Relaxed point defects in Nd5Ir2Pb (I4/mcm)

Each is one defect in a periodic cell, named by the atoms that it adds and removes. Nearby atoms may have rearranged, and its site needn't be the most stable one. Unless it was free, the lattice is the bulk crystal's, which may come from another functional.

One Nd vacancy (Ir16Nd39Pb8, net moment 4 μB), relaxed in r2SCAN:
63
Lattice="-8.0088 -8.0088 0 0 -16.0176 0 -16.0176 -16.0176 14.0834" pbc="T T T"
Ir -6.872 -20.984 0
Ir -5.126 -17.156 0
Ir -3.042 -14.881 0
Ir -6.87 -13.135 0
Nd -4.004 -12.013 0
Ir -1.139 -10.891 0
Ir -4.966 -9.146 0
Nd 0 -8.009 0
Ir -2.882 -6.87 0
Nd -4.004 -4.004 0
Ir -1.137 -3.042 0
Nd -9.212 -21.48 1.769
Nd -2.546 -17.221 1.769
Nd -6.806 -10.555 1.769
Nd -5.462 -6.806 1.769
Nd -6.749 -18.729 1.873
Nd -5.297 -14.758 1.873
Nd -9.269 -13.306 1.873
Nd -2.712 -9.269 1.873
Pb -8.009 -16.018 3.529
Pb -4.004 -12.013 3.486
Pb -4.004 -4.004 3.486
Pb -8.009 -8.009 3.604
Nd -13.279 -25.304 5.181
Nd -10.741 -22.732 5.183
Nd -6.715 -21.295 5.183
Nd -9.286 -18.757 5.181
Nd -13.286 -17.312 5.183
Nd -10.748 -14.74 5.181
Nd -6.732 -13.279 5.181
Nd -9.303 -10.741 5.183
Ir -14.897 -26.906 7.042
Ir -10.903 -25.151 7.042
Ir -13.138 -22.906 7.042
Ir -9.133 -21.132 7.042
Nd -12.013 -20.022 7.042
Ir -14.893 -18.912 7.042
Ir -10.888 -17.138 7.042
Nd -8.009 -16.018 7.042
Ir -13.123 -14.893 7.042
Ir -9.129 -13.138 7.042
Nd -12.013 -12.013 7.042
Nd -8.009 -8.009 7.042
Nd -14.723 -29.303 8.9
Nd -17.295 -26.765 8.902
Nd -13.279 -25.304 8.902
Nd -10.741 -22.732 8.9
Nd -14.74 -21.287 8.902
Nd -17.312 -18.749 8.9
Nd -13.286 -17.312 8.9
Nd -10.748 -14.74 8.902
Pb -16.018 -16.018 10.48
Pb -20.022 -28.031 10.598
Pb -16.018 -24.026 10.554
Pb -20.022 -20.022 10.598
Nd -21.315 -30.775 12.211
Nd -14.758 -26.738 12.211
Nd -18.729 -25.286 12.211
Nd -17.277 -21.315 12.211
Nd -18.564 -33.238 12.314
Nd -17.221 -29.489 12.314
Nd -21.48 -22.823 12.314
Nd -14.815 -18.564 12.314

One Ir vacancy (Ir15Nd40Pb8, net moment 4.2 μB), relaxed in r2SCAN:
63
Lattice="-8.0088 -8.0088 0 0 -16.0176 0 -16.0176 -16.0176 14.0834" pbc="T T T"
Ir -6.856 -21.129 0
Ir -2.956 -14.969 0
Ir -6.882 -13.167 0
Nd -4.036 -11.937 0
Ir -1.107 -10.86 0
Ir -5.13 -9.135 0
Nd -7.933 -8.04 0
Nd -0.063 -7.977 0
Ir -2.855 -6.859 0
Nd -3.973 -4.068 0
Ir -1.154 -2.877 0
Nd -9.367 -21.38 1.833
Nd -6.869 -18.882 1.89
Nd -2.628 -17.272 1.883
Nd -5.259 -14.641 1.883
Nd -9.271 -13.276 1.88
Nd -6.737 -10.741 1.879
Nd -2.723 -9.277 1.878
Nd -5.273 -6.728 1.878
Pb -4.02 -19.968 3.484
Pb -7.955 -16.033 3.484
Pb -4.012 -12.008 3.523
Pb -8.004 -8.016 3.523
Nd -13.298 -25.312 5.17
Nd -10.745 -22.758 5.195
Nd -6.751 -21.304 5.174
Nd -9.291 -18.764 5.174
Nd -13.273 -17.277 5.19
Nd -10.726 -14.731 5.176
Nd -6.742 -13.299 5.196
Nd -9.294 -10.746 5.196
Nd -12.039 -28.028 7.042
Ir -14.9 -26.913 7.042
Ir -10.894 -25.142 7.042
Nd -16.015 -24.053 7.042
Ir -13.128 -22.908 7.042
Ir -9.13 -21.143 7.042
Nd -12.019 -20.02 7.042
Ir -14.889 -18.893 7.042
Ir -10.868 -17.128 7.042
Nd -16.016 -16.024 7.042
Ir -13.123 -14.872 7.042
Ir -9.137 -13.142 7.042
Nd -14.759 -29.313 8.91
Nd -17.3 -26.773 8.91
Nd -13.298 -25.312 8.913
Nd -10.745 -22.758 8.889
Nd -14.75 -21.308 8.887
Nd -17.303 -18.755 8.887
Nd -13.273 -17.277 8.894
Nd -10.726 -14.731 8.908
Pb -20.037 -35.986 10.6
Pb -15.964 -24.042 10.6
Pb -12.021 -20.017 10.561
Pb -16.013 -16.025 10.561
Nd -18.645 -33.29 12.2
Nd -21.277 -30.658 12.2
Nd -14.878 -26.891 12.194
Nd -18.741 -25.295 12.205
Nd -21.29 -22.745 12.205
Nd -17.28 -21.285 12.204
Nd -14.746 -18.75 12.205
Nd -17.376 -29.389 12.25

One Pb vacancy (Ir16Nd40Pb7, net moment 4 μB), relaxed in r2SCAN:
63
Lattice="-8.0088 -8.0088 0 0 -16.0176 0 -16.0176 -16.0176 14.0834" pbc="T T T"
Ir -6.909 -21.177 0.032
Ir -5.107 -17.15 0.032
Nd -8.009 -16.018 0.037
Ir -2.849 -14.918 0.032
Ir -6.876 -13.116 0.032
Nd -4.004 -12.013 0.01
Ir -1.132 -10.91 0.032
Ir -5.16 -9.109 0.032
Ir -2.902 -6.876 0.032
Nd -4.004 -4.004 0.01
Ir -1.1 -2.849 0.032
Nd -9.305 -21.3 1.86
Nd -6.744 -18.764 1.867
Nd -2.726 -17.313 1.86
Nd -5.262 -14.753 1.867
Nd -9.274 -13.271 1.867
Nd -6.713 -10.735 1.86
Nd -2.747 -9.274 1.867
Nd -5.283 -6.713 1.86
Pb -8.009 -16.018 3.521
Pb -4.004 -12.013 3.521
Pb -4.004 -4.004 3.521
Nd -13.271 -25.291 5.174
Nd -10.735 -22.731 5.182
Nd -6.713 -21.3 5.182
Nd -9.274 -18.764 5.174
Nd -13.291 -17.313 5.182
Nd -10.755 -14.753 5.174
Nd -6.744 -13.271 5.174
Nd -9.305 -10.735 5.182
Ir -14.885 -26.928 7.01
Ir -10.858 -25.126 7.009
Ir -13.116 -22.894 7.01
Ir -9.109 -21.177 7.009
Nd -12.013 -20.022 7.031
Ir -14.918 -18.867 7.009
Ir -10.91 -17.15 7.01
Nd -8.009 -16.018 7.005
Ir -13.169 -14.918 7.009
Ir -9.141 -13.116 7.01
Nd -12.013 -12.013 7.031
Nd -16.018 -16.018 7.198
Nd -14.729 -29.282 8.901
Nd -17.29 -26.743 8.873
Nd -13.301 -25.298 8.873
Nd -10.762 -22.738 8.901
Nd -14.746 -21.31 8.873
Nd -17.306 -18.771 8.901
Nd -13.265 -17.306 8.901
Nd -10.725 -14.746 8.873
Pb -16.018 -24.026 10.563
Pb -12.013 -20.022 10.563
Pb -16.018 -16.018 10.563
Pb -12.013 -12.013 10.563
Nd -18.771 -33.324 12.224
Nd -17.306 -29.282 12.224
Nd -21.273 -22.738 12.224
Nd -14.729 -18.771 12.224
Nd -21.31 -30.763 12.252
Nd -14.746 -26.743 12.252
Nd -18.734 -25.298 12.252
Nd -17.29 -21.31 12.252
Nd -16.018 -16.018 13.927
